Relaxed structures from a DFT study of Ru at the coincidence interface of Cu(111) with Ru(0001)

They can include metastable forms and reference structures, such as a clean host or a free molecule. Learned potentials proposed many of the starting structures, and made any amorphous part.

A periodic cell (Cu90Ru49), relaxed in r2SCAN with the first 25 atoms held:
139
Lattice="8.8487 2.1895 0 -6.3205 6.5684 0 0 0 23.3596" pbc="T T T"
Ru 1.865 1.82 19.224
Ru -0.64 2.51 19.224
Ru 6.286 2.876 19.211
Ru 3.736 3.631 19.201
Ru 1.248 4.398 19.211
Ru -1.245 5.075 19.206
Ru 5.706 5.415 19.201
Ru -3.764 5.81 19.211
Ru 3.176 6.228 19.201
Ru -6.305 6.564 19.224
Ru 0.625 6.946 19.206
Ru -1.931 7.631 19.206
Cu 0.414 1.442 21.442
Cu 3.009 1.428 21.478
Cu 5.542 1.465 21.459
Cu 1.751 3.516 21.503
Cu -0.872 3.696 21.478
Cu 6.797 3.752 21.503
Cu 0.398 5.747 21.459
Cu -4.779 5.815 21.503
Cu -2.171 5.871 21.459
Cu 1.633 7.959 21.478
Cu 4.341 3.645 21.597
Cu -3.459 3.742 21.597
Cu 2.886 5.696 21.597
Cu 1.691 0.721 0.176
Cu -2.112 2.907 0.222
Cu 0.402 2.881 0.176
Cu 2.971 2.886 0.221
Cu 5.531 2.879 0.23
Cu 8.026 2.874 0.176
Cu 1.653 5.038 0.234
Cu -3.386 5.128 0.236
Cu -0.869 5.085 0.19
Cu 0.43 7.239 0.19
Cu -2.084 7.287 0.191
Cu 2.941 7.251 0.22
Cu 4.215 5.078 0.28
Cu -0.832 2.133 2.26
Cu 6.773 2.131 2.264
Cu 1.692 2.153 2.26
Cu 4.235 2.152 2.272
Cu -2.103 4.338 2.275
Cu 0.412 4.323 2.267
Cu 2.953 4.33 2.295
Cu 5.496 4.329 2.293
Cu -5.873 6.527 2.259
Cu -3.354 6.55 2.271
Cu -0.828 6.522 2.256
Cu 1.702 6.514 2.271
Cu 4.229 6.533 2.297
Cu 0.451 1.4 4.333
Cu 2.973 1.416 4.333
Cu 5.506 1.398 4.317
Cu -3.344 3.588 4.348
Cu -0.825 3.578 4.33
Cu 1.697 3.592 4.34
Cu 4.235 3.594 4.344
Cu 6.772 3.58 4.335
Cu -4.599 5.791 4.338
Cu -2.081 5.783 4.323
Cu 0.447 5.776 4.318
Cu 2.978 5.783 4.345
Cu 1.724 7.97 4.322
Cu 1.732 0.669 6.411
Cu -2.073 2.826 6.405
Cu 0.448 2.839 6.409
Cu 5.506 2.843 6.386
Cu 8.052 2.843 6.401
Cu 2.969 2.865 6.405
Cu -3.322 5.035 6.398
Cu -0.805 5.024 6.368
Cu 1.722 5.045 6.394
Cu 4.248 5.039 6.413
Cu -2.073 7.23 6.374
Cu 0.47 7.229 6.358
Cu 3.01 7.239 6.394
Cu 4.212 2.109 8.43
Cu 6.77 2.1 8.422
Cu -2.042 4.251 8.447
Cu 0.48 4.297 8.445
Cu -0.783 6.475 8.375
Cu 1.77 6.523 8.419
Cu -0.807 2.078 8.497
Cu 1.717 2.116 8.497
Cu 2.987 4.327 8.485
Cu 5.499 4.274 8.475
Cu -5.828 6.497 8.48
Cu -3.306 6.467 8.457
Cu 4.294 6.484 8.483
Cu -1.927 5.665 10.446
Cu 0.557 5.84 10.422
Cu -0.902 7.889 10.414
Cu 2.954 1.259 10.534
Cu -0.653 3.546 10.534
Cu 6.709 3.481 10.536
Cu 1.678 8.031 10.504
Cu 0.466 1.372 10.591
Cu 4.185 3.508 10.556
Cu 1.786 3.594 10.558
Cu -4.57 5.729 10.552
Cu 3 5.846 10.572
Ru -3.253 3.503 10.686
Ru 1.467 0.373 12.816
Ru 3.382 2.199 12.82
Ru 0.804 2.892 12.813
Ru 7.824 3.247 12.82
Ru -1.701 3.658 12.822
Ru 5.287 4 12.807
Ru 2.721 4.691 12.836
Ru 0.181 5.433 12.836
Ru -2.351 6.225 12.826
Ru 4.582 6.572 12.804
Ru 2.108 7.246 12.839
Ru -0.389 8.026 12.833
Ru 1.89 1.812 14.941
Ru -0.643 2.536 14.948
Ru 6.316 2.907 14.941
Ru 3.792 3.639 14.945
Ru 1.255 4.36 14.938
Ru -1.283 5.092 14.924
Ru -3.807 5.82 14.944
Ru 0.627 6.913 14.923
Ru -1.901 7.656 14.916
Ru 2.525 8.735 14.945
Ru 5.675 5.455 14.958
Ru 3.159 6.18 14.966
Ru 3.363 2.171 17.093
Ru 0.833 2.906 17.095
Ru 7.786 3.26 17.108
Ru -1.691 3.63 17.103
Ru 5.257 3.987 17.12
Ru 2.727 4.73 17.124
Ru 0.198 5.462 17.075
Ru -2.316 6.188 17.085
Ru 4.638 6.551 17.119
Ru -4.847 6.917 17.099
Ru 2.097 7.283 17.099
Ru -0.432 8.004 17.074

A periodic cell (Cu90Ru49), relaxed in r2SCAN with the first 25 atoms held:
139
Lattice="8.8487 2.1895 0 -6.3205 6.5684 0 0 0 23.3596" pbc="T T T"
Ru 1.865 1.82 19.224
Ru -0.64 2.51 19.224
Ru 6.286 2.876 19.211
Ru 3.736 3.631 19.201
Ru 1.248 4.398 19.211
Ru -1.245 5.075 19.206
Ru 5.706 5.415 19.201
Ru -3.764 5.81 19.211
Ru 3.176 6.228 19.201
Ru -6.305 6.564 19.224
Ru 0.625 6.946 19.206
Ru -1.931 7.631 19.206
Cu 0.414 1.442 21.442
Cu 3.009 1.428 21.478
Cu 5.542 1.465 21.459
Cu 1.751 3.516 21.503
Cu -0.872 3.696 21.478
Cu 6.797 3.752 21.503
Cu 0.398 5.747 21.459
Cu -4.779 5.815 21.503
Cu -2.171 5.871 21.459
Cu 1.633 7.959 21.478
Cu 4.341 3.645 21.597
Cu -3.459 3.742 21.597
Cu 2.886 5.696 21.597
Cu 1.705 0.74 0.174
Cu -2.097 2.926 0.221
Cu 0.417 2.9 0.177
Cu 2.985 2.904 0.222
Cu 5.546 2.898 0.23
Cu 8.041 2.893 0.174
Cu -3.371 5.145 0.234
Cu -0.855 5.105 0.191
Cu 1.666 5.057 0.236
Cu -2.07 7.305 0.188
Cu 0.444 7.258 0.191
Cu 2.953 7.269 0.223
Cu 4.23 5.097 0.278
Cu -0.804 2.169 2.259
Cu 1.719 2.189 2.26
Cu 4.265 2.185 2.269
Cu 6.804 2.168 2.261
Cu -2.075 4.373 2.275
Cu 0.439 4.36 2.27
Cu 2.981 4.367 2.293
Cu 5.524 4.365 2.29
Cu 1.726 6.548 2.276
Cu -5.846 6.562 2.257
Cu -3.326 6.583 2.265
Cu -0.802 6.559 2.257
Cu 4.256 6.567 2.295
Cu 0.491 1.455 4.33
Cu 3.013 1.464 4.327
Cu 5.551 1.453 4.315
Cu -3.305 3.639 4.346
Cu -0.784 3.631 4.334
Cu 1.738 3.647 4.339
Cu 4.275 3.642 4.337
Cu 6.813 3.635 4.33
Cu -4.56 5.842 4.335
Cu -2.043 5.833 4.322
Cu 0.482 5.828 4.327
Cu 3.014 5.835 4.345
Cu 1.766 8.023 4.322
Cu 1.785 0.736 6.405
Cu -2.02 2.896 6.405
Cu 0.503 2.916 6.411
Cu 3.022 2.928 6.392
Cu 5.565 2.914 6.376
Cu 8.113 2.917 6.396
Cu -3.274 5.098 6.397
Cu -0.759 5.093 6.38
Cu 1.769 5.114 6.401
Cu 4.298 5.101 6.403
Cu -2.015 7.298 6.364
Cu 0.528 7.302 6.365
Cu 3.06 7.305 6.394
Cu 4.293 2.2 8.402
Cu 6.853 2.207 8.417
Cu -3.233 6.548 8.444
Cu -0.704 6.569 8.381
Cu 1.833 6.606 8.436
Cu -0.732 2.179 8.496
Cu 1.782 2.202 8.481
Cu -1.988 4.335 8.456
Cu 0.535 4.392 8.469
Cu 3.042 4.396 8.474
Cu 5.564 4.361 8.467
Cu -5.755 6.577 8.488
Cu 4.341 6.554 8.47
Cu 5.536 1.477 10.39
Cu -1.834 5.772 10.439
Cu 3.08 1.41 10.474
Cu 4.254 3.617 10.549
Cu 6.784 3.669 10.544
Cu 0.638 5.957 10.459
Cu 1.756 8.151 10.51
Cu 0.537 1.484 10.586
Cu -3.195 3.578 10.573
Cu -0.608 3.662 10.561
Cu 1.833 3.672 10.564
Cu 3.087 5.876 10.572
Ru -4.425 5.802 10.655
Ru 1.427 0.372 12.798
Ru 3.379 2.2 12.832
Ru 0.814 2.885 12.822
Ru 7.802 3.245 12.826
Ru -1.712 3.619 12.84
Ru 5.286 4.009 12.833
Ru 2.721 4.681 12.832
Ru 0.157 5.413 12.827
Ru -2.367 6.202 12.824
Ru 4.598 6.528 12.808
Ru 2.1 7.233 12.825
Ru -0.404 7.998 12.833
Ru 6.311 2.893 14.936
Ru 1.252 4.357 14.94
Ru -1.288 5.084 14.921
Ru -3.81 5.813 14.947
Ru 0.622 6.903 14.92
Ru -1.91 7.644 14.908
Ru 2.524 8.726 14.942
Ru 1.885 1.811 14.954
Ru -0.646 2.527 14.95
Ru 3.785 3.634 14.956
Ru 5.673 5.445 14.976
Ru 3.158 6.174 14.953
Ru 3.363 2.166 17.105
Ru 0.831 2.904 17.099
Ru 7.784 3.256 17.101
Ru -1.689 3.627 17.106
Ru 5.255 3.982 17.114
Ru 2.725 4.73 17.113
Ru 0.196 5.46 17.073
Ru -2.318 6.185 17.082
Ru 4.636 6.548 17.12
Ru -4.848 6.914 17.102
Ru 2.096 7.277 17.107
Ru -0.434 7.999 17.074

A periodic cell (Cu90Ru49), relaxed in r2SCAN with the first 25 atoms held:
139
Lattice="8.8487 2.1895 0 -6.3205 6.5684 0 0 0 23.3596" pbc="T T T"
Ru 1.865 1.82 19.224
Ru -0.64 2.51 19.224
Ru 6.286 2.876 19.211
Ru 3.736 3.631 19.201
Ru 1.248 4.398 19.211
Ru -1.245 5.075 19.206
Ru 5.706 5.415 19.201
Ru -3.764 5.81 19.211
Ru 3.176 6.228 19.201
Ru -6.305 6.564 19.224
Ru 0.625 6.946 19.206
Ru -1.931 7.631 19.206
Cu 0.414 1.442 21.442
Cu 3.009 1.428 21.478
Cu 5.542 1.465 21.459
Cu 1.751 3.516 21.503
Cu -0.872 3.696 21.478
Cu 6.797 3.752 21.503
Cu 0.398 5.747 21.459
Cu -4.779 5.815 21.503
Cu -2.171 5.871 21.459
Cu 1.633 7.959 21.478
Cu 4.341 3.645 21.597
Cu -3.459 3.742 21.597
Cu 2.886 5.696 21.597
Cu 1.675 0.755 0.175
Cu -2.128 2.941 0.22
Cu 0.385 2.915 0.177
Cu 2.955 2.921 0.221
Cu 5.517 2.913 0.236
Cu 8.009 2.908 0.178
Cu -0.886 5.12 0.19
Cu 1.636 5.074 0.234
Cu -3.405 5.161 0.23
Cu -2.101 7.322 0.191
Cu 0.412 7.273 0.192
Cu 2.921 7.286 0.222
Cu 4.2 5.112 0.278
Cu -0.867 2.2 2.261
Cu 1.659 2.217 2.257
Cu 4.203 2.217 2.274
Cu 6.744 2.195 2.271
Cu -2.137 4.405 2.272
Cu 0.38 4.39 2.268
Cu 2.922 4.397 2.292
Cu 5.466 4.394 2.294
Cu -5.906 6.592 2.26
Cu -3.387 6.612 2.265
Cu -0.862 6.589 2.259
Cu 1.667 6.579 2.275
Cu 4.195 6.596 2.293
Cu 0.399 1.5 4.328
Cu 2.923 1.508 4.326
Cu 5.458 1.495 4.324
Cu -3.394 3.685 4.344
Cu -0.876 3.682 4.33
Cu 1.652 3.689 4.334
Cu 4.189 3.689 4.343
Cu 6.722 3.675 4.337
Cu -4.649 5.885 4.335
Cu -2.131 5.879 4.324
Cu 0.395 5.874 4.325
Cu 2.927 5.878 4.345
Cu 1.677 8.063 4.33
Cu 1.662 0.797 6.4
Cu -2.139 2.954 6.4
Cu 0.38 2.98 6.398
Cu 2.905 2.986 6.392
Cu 5.445 2.963 6.392
Cu 7.989 2.97 6.396
Cu -3.389 5.16 6.398
Cu -0.874 5.162 6.385
Cu 1.657 5.173 6.394
Cu 4.187 5.161 6.408
Cu -2.139 7.355 6.377
Cu 0.406 7.355 6.377
Cu 2.946 7.361 6.399
Cu 4.125 2.268 8.425
Cu 6.713 2.268 8.44
Cu -2.126 4.405 8.447
Cu 0.398 4.483 8.449
Cu -0.869 6.66 8.411
Cu 1.7 6.676 8.442
Cu -0.876 2.244 8.479
Cu 1.619 2.29 8.466
Cu 5.427 4.41 8.473
Cu 2.909 4.471 8.475
Cu -5.913 6.65 8.476
Cu -3.402 6.624 8.451
Cu 4.211 6.618 8.471
Cu 5.332 1.625 10.429
Cu 2.807 1.479 10.493
Cu -0.734 3.733 10.518
Cu -4.692 5.836 10.529
Cu 0.452 6.071 10.458
Cu 1.596 8.215 10.54
Cu 0.379 1.529 10.582
Cu -3.354 3.655 10.552
Cu 4.097 3.726 10.571
Cu 1.676 3.784 10.554
Cu 6.675 3.757 10.555
Ru -2.079 5.87 10.589
Cu 2.927 5.963 10.576
Ru 3.417 2.172 12.824
Ru 0.837 2.866 12.809
Ru 7.817 3.238 12.807
Ru -1.716 3.612 12.824
Ru 5.294 3.987 12.819
Ru 2.742 4.688 12.826
Ru 0.191 5.387 12.83
Ru 4.615 6.566 12.825
Ru -4.841 6.927 12.815
Ru 2.115 7.237 12.814
Ru -0.383 7.977 12.828
Ru -2.326 6.186 12.885
Ru 1.9 1.8 14.942
Ru -0.633 2.521 14.934
Ru 6.322 2.89 14.928
Ru 3.794 3.626 14.948
Ru 1.269 4.343 14.94
Ru -1.267 5.071 14.946
Ru 5.679 5.439 14.946
Ru 0.64 6.893 14.921
Ru -1.892 7.644 14.949
Ru 2.532 8.723 14.932
Ru -3.798 5.809 14.964
Ru 3.164 6.169 14.952
Ru 3.365 2.166 17.105
Ru 0.837 2.898 17.099
Ru 7.789 3.254 17.093
Ru -1.688 3.618 17.101
Ru 5.26 3.98 17.11
Ru 2.731 4.727 17.114
Ru 0.207 5.454 17.081
Ru -2.313 6.18 17.083
Ru 4.64 6.54 17.121
Ru -4.846 6.913 17.103
Ru 2.103 7.277 17.093
Ru -0.421 7.997 17.08

A periodic cell (Cu90Ru49), relaxed in r2SCAN with the first 25 atoms held:
139
Lattice="8.8487 2.1895 0 -6.3205 6.5684 0 0 0 23.3596" pbc="T T T"
Ru 1.865 1.82 19.224
Ru -0.64 2.51 19.224
Ru 6.286 2.876 19.211
Ru 3.736 3.631 19.201
Ru 1.248 4.398 19.211
Ru -1.245 5.075 19.206
Ru 5.706 5.415 19.201
Ru -3.764 5.81 19.211
Ru 3.176 6.228 19.201
Ru -6.305 6.564 19.224
Ru 0.625 6.946 19.206
Ru -1.931 7.631 19.206
Cu 0.414 1.442 21.442
Cu 3.009 1.428 21.478
Cu 5.542 1.465 21.459
Cu 1.751 3.516 21.503
Cu -0.872 3.696 21.478
Cu 6.797 3.752 21.503
Cu 0.398 5.747 21.459
Cu -4.779 5.815 21.503
Cu -2.171 5.871 21.459
Cu 1.633 7.959 21.478
Cu 4.341 3.645 21.597
Cu -3.459 3.742 21.597
Cu 2.886 5.696 21.597
Cu 1.69 0.739 0.175
Cu -2.112 2.926 0.22
Cu 0.402 2.899 0.176
Cu 2.97 2.905 0.221
Cu 5.532 2.898 0.231
Cu 8.026 2.893 0.175
Cu -3.387 5.147 0.232
Cu -0.869 5.105 0.189
Cu 1.651 5.058 0.233
Cu -2.084 7.307 0.19
Cu 0.428 7.257 0.191
Cu 2.939 7.269 0.221
Cu 4.216 5.096 0.279
Cu -0.834 2.17 2.26
Cu 1.69 2.187 2.259
Cu 4.235 2.188 2.27
Cu 6.774 2.166 2.263
Cu -2.104 4.374 2.272
Cu 0.41 4.36 2.267
Cu 2.951 4.369 2.292
Cu 5.497 4.364 2.292
Cu 1.698 6.549 2.273
Cu -5.876 6.562 2.257
Cu -3.356 6.583 2.266
Cu -0.832 6.558 2.257
Cu 4.228 6.568 2.293
Cu 0.446 1.453 4.33
Cu 2.971 1.467 4.326
Cu 5.506 1.454 4.315
Cu -3.347 3.639 4.343
Cu -0.828 3.634 4.33
Cu 1.696 3.645 4.333
Cu 4.231 3.648 4.339
Cu 6.771 3.632 4.333
Cu -4.603 5.843 4.334
Cu -2.086 5.834 4.323
Cu 0.441 5.83 4.321
Cu 2.974 5.838 4.344
Cu 1.723 8.022 4.325
Cu 1.729 0.737 6.401
Cu -2.075 2.894 6.399
Cu 0.447 2.91 6.399
Cu 2.965 2.933 6.393
Cu 5.501 2.916 6.38
Cu 8.051 2.91 6.405
Cu -3.33 5.1 6.394
Cu -0.811 5.097 6.374
Cu 1.717 5.117 6.391
Cu 4.243 5.108 6.409
Cu -2.071 7.303 6.366
Cu 0.466 7.301 6.365
Cu 3.005 7.307 6.399
Cu 4.207 2.205 8.42
Cu 6.759 2.203 8.428
Cu -2.046 4.331 8.442
Cu 0.474 4.377 8.436
Cu -3.299 6.549 8.433
Cu -0.788 6.567 8.382
Cu 1.76 6.613 8.437
Cu -0.798 2.167 8.488
Cu 1.72 2.199 8.479
Cu 2.976 4.409 8.476
Cu 5.493 4.371 8.47
Cu -5.818 6.577 8.493
Cu 4.281 6.561 8.479
Cu 5.415 1.461 10.411
Cu -1.958 5.75 10.435
Cu 0.521 5.895 10.414
Cu 2.963 1.345 10.511
Cu -0.669 3.663 10.539
Cu 6.705 3.727 10.535
Cu -4.513 5.783 10.544
Cu 0.493 1.497 10.587
Cu -3.272 3.631 10.578
Cu 4.183 3.627 10.561
Cu 1.778 3.678 10.56
Cu 3.028 5.891 10.58
Ru 1.678 8.151 10.616
Ru 1.466 0.364 12.809
Ru 3.394 2.188 12.827
Ru 0.822 2.891 12.819
Ru 7.798 3.246 12.785
Ru -1.719 3.617 12.83
Ru 5.28 4.007 12.831
Ru 2.732 4.687 12.843
Ru 0.173 5.408 12.826
Ru -2.356 6.211 12.831
Ru 4.606 6.554 12.844
Ru 2.101 7.22 12.807
Ru -0.384 8.005 12.836
Ru 1.887 1.806 14.932
Ru 6.32 2.898 14.929
Ru 1.261 4.358 14.944
Ru -1.279 5.086 14.916
Ru -3.805 5.816 14.936
Ru 0.635 6.902 14.928
Ru -1.904 7.645 14.923
Ru 2.524 8.728 14.939
Ru -0.641 2.535 14.952
Ru 3.788 3.63 14.958
Ru 5.678 5.448 14.961
Ru 3.164 6.17 14.987
Ru 3.363 2.166 17.095
Ru 0.834 2.903 17.101
Ru 7.787 3.258 17.098
Ru -1.688 3.628 17.098
Ru 5.257 3.984 17.116
Ru 2.726 4.728 17.12
Ru 0.198 5.458 17.08
Ru -2.316 6.185 17.076
Ru 4.641 6.55 17.122
Ru -4.845 6.915 17.103
Ru 2.1 7.281 17.099
Ru -0.431 8.002 17.08

A periodic cell (Cu90Ru49), relaxed in r2SCAN with the first 25 atoms held:
139
Lattice="8.8487 2.1895 0 -6.3205 6.5684 0 0 0 23.3596" pbc="T T T"
Ru 1.865 1.82 19.224
Ru -0.64 2.51 19.224
Ru 6.286 2.876 19.211
Ru 3.736 3.631 19.201
Ru 1.248 4.398 19.211
Ru -1.245 5.075 19.206
Ru 5.706 5.415 19.201
Ru -3.764 5.81 19.211
Ru 3.176 6.228 19.201
Ru -6.305 6.564 19.224
Ru 0.625 6.946 19.206
Ru -1.931 7.631 19.206
Cu 0.414 1.442 21.442
Cu 3.009 1.428 21.478
Cu 5.542 1.465 21.459
Cu 1.751 3.516 21.503
Cu -0.872 3.696 21.478
Cu 6.797 3.752 21.503
Cu 0.398 5.747 21.459
Cu -4.779 5.815 21.503
Cu -2.171 5.871 21.459
Cu 1.633 7.959 21.478
Cu 4.341 3.645 21.597
Cu -3.459 3.742 21.597
Cu 2.886 5.696 21.597
Cu 1.683 0.736 0.176
Cu -2.12 2.923 0.219
Cu 0.394 2.896 0.175
Cu 2.964 2.9 0.22
Cu 5.524 2.894 0.233
Cu 8.017 2.889 0.175
Cu -3.394 5.143 0.232
Cu -0.877 5.101 0.189
Cu 1.645 5.053 0.233
Cu -2.092 7.303 0.19
Cu 0.422 7.254 0.189
Cu 2.93 7.267 0.219
Cu 4.208 5.093 0.278
Cu -0.849 2.162 2.256
Cu 1.674 2.182 2.256
Cu 4.219 2.179 2.271
Cu 6.757 2.159 2.266
Cu -2.119 4.368 2.271
Cu 0.396 4.354 2.266
Cu 2.938 4.359 2.291
Cu 5.482 4.358 2.29
Cu 1.683 6.543 2.271
Cu -5.891 6.556 2.257
Cu -3.37 6.576 2.267
Cu -0.845 6.553 2.255
Cu 4.211 6.563 2.291
Cu 0.423 1.445 4.326
Cu 5.482 1.442 4.321
Cu 2.947 1.457 4.325
Cu -3.37 3.633 4.338
Cu -0.849 3.624 4.326
Cu 1.675 3.636 4.333
Cu 4.214 3.636 4.338
Cu 6.748 3.623 4.332
Cu -4.627 5.834 4.331
Cu -2.105 5.825 4.321
Cu 0.42 5.822 4.321
Cu 2.952 5.824 4.338
Cu 1.7 8.011 4.325
Cu 1.694 0.725 6.397
Cu -2.106 2.886 6.392
Cu 0.418 2.901 6.398
Cu 2.941 2.918 6.391
Cu 5.477 2.901 6.387
Cu 8.02 2.899 6.397
Cu -3.358 5.09 6.387
Cu -0.838 5.085 6.373
Cu 1.691 5.101 6.388
Cu 4.219 5.093 6.401
Cu -2.107 7.289 6.371
Cu 0.437 7.287 6.372
Cu 2.975 7.289 6.391
Cu 4.183 2.184 8.43
Cu 6.733 2.185 8.435
Cu -2.086 4.328 8.434
Cu 0.447 4.377 8.439
Cu -3.359 6.531 8.435
Cu -0.831 6.555 8.393
Cu 1.723 6.583 8.433
Cu -0.839 2.167 8.478
Cu 1.688 2.183 8.477
Cu 2.957 4.386 8.468
Cu 5.467 4.353 8.468
Cu 4.243 6.542 8.468
Cu -5.878 6.554 8.476
Cu 5.378 1.439 10.434
Cu -2.025 5.742 10.438
Cu 0.479 5.93 10.441
Cu 2.949 1.312 10.514
Cu -0.714 3.698 10.523
Cu 1.755 3.682 10.543
Cu 6.676 3.669 10.543
Cu -4.611 5.746 10.541
Cu 1.585 8.089 10.518
Cu -3.314 3.6 10.57
Cu 4.164 3.617 10.568
Cu 2.972 5.883 10.571
Ru 0.427 1.445 10.652
Ru 1.483 0.37 12.784
Ru 3.402 2.192 12.825
Ru 0.812 2.888 12.781
Ru 7.818 3.236 12.782
Ru -1.725 3.638 12.827
Ru 5.297 4.002 12.833
Ru 2.733 4.687 12.833
Ru 0.188 5.411 12.849
Ru 4.606 6.563 12.834
Ru 2.11 7.231 12.825
Ru -0.381 8.005 12.849
Ru -2.343 6.214 12.852
Ru 1.89 1.811 14.933
Ru -0.641 2.526 14.934
Ru -1.273 5.081 14.925
Ru 0.636 6.909 14.925
Ru -1.901 7.649 14.924
Ru 2.532 8.734 14.933
Ru 6.309 2.897 14.959
Ru 3.783 3.637 14.958
Ru 1.264 4.364 14.961
Ru 5.679 5.443 14.958
Ru -3.792 5.81 14.961
Ru 3.167 6.181 14.96
Ru 3.365 2.168 17.102
Ru 0.834 2.904 17.096
Ru 7.788 3.257 17.097
Ru -1.689 3.627 17.102
Ru 5.257 3.986 17.118
Ru 2.729 4.731 17.118
Ru 0.199 5.461 17.079
Ru -2.314 6.185 17.081
Ru 4.639 6.548 17.119
Ru -4.844 6.915 17.096
Ru 2.101 7.28 17.102
Ru -0.428 8 17.081

A periodic cell (Cu90Ru49), relaxed in r2SCAN with the first 25 atoms held:
139
Lattice="8.8487 2.1895 0 -6.3205 6.5684 0 0 0 23.3596" pbc="T T T"
Ru 1.865 1.82 19.224
Ru -0.64 2.51 19.224
Ru 6.286 2.876 19.211
Ru 3.736 3.631 19.201
Ru 1.248 4.398 19.211
Ru -1.245 5.075 19.206
Ru 5.706 5.415 19.201
Ru -3.764 5.81 19.211
Ru 3.176 6.228 19.201
Ru -6.305 6.564 19.224
Ru 0.625 6.946 19.206
Ru -1.931 7.631 19.206
Cu 0.414 1.442 21.442
Cu 3.009 1.428 21.478
Cu 5.542 1.465 21.459
Cu 1.751 3.516 21.503
Cu -0.872 3.696 21.478
Cu 6.797 3.752 21.503
Cu 0.398 5.747 21.459
Cu -4.779 5.815 21.503
Cu -2.171 5.871 21.459
Cu 1.633 7.959 21.478
Cu 4.341 3.645 21.597
Cu -3.459 3.742 21.597
Cu 2.886 5.696 21.597
Cu 1.682 0.738 0.174
Cu -2.122 2.924 0.22
Cu 0.392 2.898 0.176
Cu 2.963 2.9 0.219
Cu 5.524 2.896 0.231
Cu 8.016 2.89 0.174
Cu -3.395 5.143 0.233
Cu -0.879 5.103 0.189
Cu 1.642 5.054 0.232
Cu -2.093 7.303 0.189
Cu 0.419 7.255 0.19
Cu 2.929 7.267 0.219
Cu 4.205 5.094 0.277
Cu -0.852 2.166 2.256
Cu 1.673 2.184 2.255
Cu 4.221 2.183 2.269
Cu 6.757 2.162 2.263
Cu -2.12 4.369 2.274
Cu 0.393 4.357 2.268
Cu 2.935 4.358 2.29
Cu 5.476 4.362 2.29
Cu 1.681 6.543 2.27
Cu -5.893 6.558 2.255
Cu -3.372 6.579 2.263
Cu -0.849 6.554 2.259
Cu 4.21 6.564 2.29
Cu 0.419 1.449 4.324
Cu 5.482 1.447 4.32
Cu 2.947 1.46 4.32
Cu -3.375 3.636 4.344
Cu -0.853 3.626 4.332
Cu 1.669 3.636 4.335
Cu 4.209 3.637 4.34
Cu 6.741 3.628 4.33
Cu -4.629 5.836 4.328
Cu -2.111 5.829 4.323
Cu 0.417 5.825 4.323
Cu 2.949 5.823 4.336
Cu 1.696 8.014 4.321
Cu 1.701 0.735 6.386
Cu -2.115 2.894 6.399
Cu 0.41 2.903 6.404
Cu 2.935 2.921 6.392
Cu 5.471 2.906 6.389
Cu 8.004 2.91 6.389
Cu -3.366 5.096 6.392
Cu -0.845 5.089 6.377
Cu 1.679 5.097 6.39
Cu 4.211 5.093 6.405
Cu -2.103 7.294 6.369
Cu 0.433 7.292 6.371
Cu 2.967 7.28 6.38
Cu 4.166 2.195 8.433
Cu -2.089 4.328 8.439
Cu -3.334 6.544 8.444
Cu -0.838 6.56 8.393
Cu 1.704 6.568 8.434
Cu -0.858 2.183 8.495
Cu 1.679 2.22 8.488
Cu 6.708 2.182 8.453
Cu 5.458 4.348 8.48
Cu 0.429 4.386 8.451
Cu 2.945 4.395 8.478
Cu 4.253 6.532 8.482
Ru -5.875 6.559 8.493
Cu 5.327 1.444 10.441
Cu -2.024 5.728 10.438
Cu 0.471 5.955 10.445
Cu 2.87 1.338 10.523
Cu -0.708 3.657 10.538
Cu 0.413 1.459 10.608
Cu -3.305 3.586 10.579
Cu 4.14 3.623 10.57
Cu 1.729 3.7 10.559
Cu 6.675 3.655 10.564
Cu -4.59 5.755 10.577
Cu 2.964 5.91 10.577
Cu 1.591 8.13 10.56
Ru 1.471 0.364 12.822
Ru 3.398 2.19 12.821
Ru 0.822 2.881 12.813
Ru 7.819 3.248 12.825
Ru -1.72 3.63 12.83
Ru 5.292 4.001 12.829
Ru 2.74 4.693 12.828
Ru 0.188 5.408 12.838
Ru -2.342 6.215 12.838
Ru 4.608 6.557 12.833
Ru 2.116 7.24 12.839
Ru -0.371 8.002 12.832
Ru 1.897 1.809 14.936
Ru -0.64 2.53 14.94
Ru 6.317 2.898 14.936
Ru 1.263 4.355 14.941
Ru -1.276 5.084 14.922
Ru -3.798 5.815 14.938
Ru 0.635 6.904 14.921
Ru -1.897 7.648 14.919
Ru 2.529 8.731 14.946
Ru 3.791 3.633 14.959
Ru 5.677 5.448 14.959
Ru 3.164 6.173 14.964
Ru 3.365 2.166 17.099
Ru 0.835 2.903 17.097
Ru 7.787 3.257 17.099
Ru -1.687 3.628 17.1
Ru 5.259 3.984 17.116
Ru 2.728 4.729 17.117
Ru 0.199 5.458 17.076
Ru -2.314 6.184 17.079
Ru 4.64 6.549 17.117
Ru -4.844 6.915 17.099
Ru 2.101 7.279 17.1
Ru -0.429 8 17.076
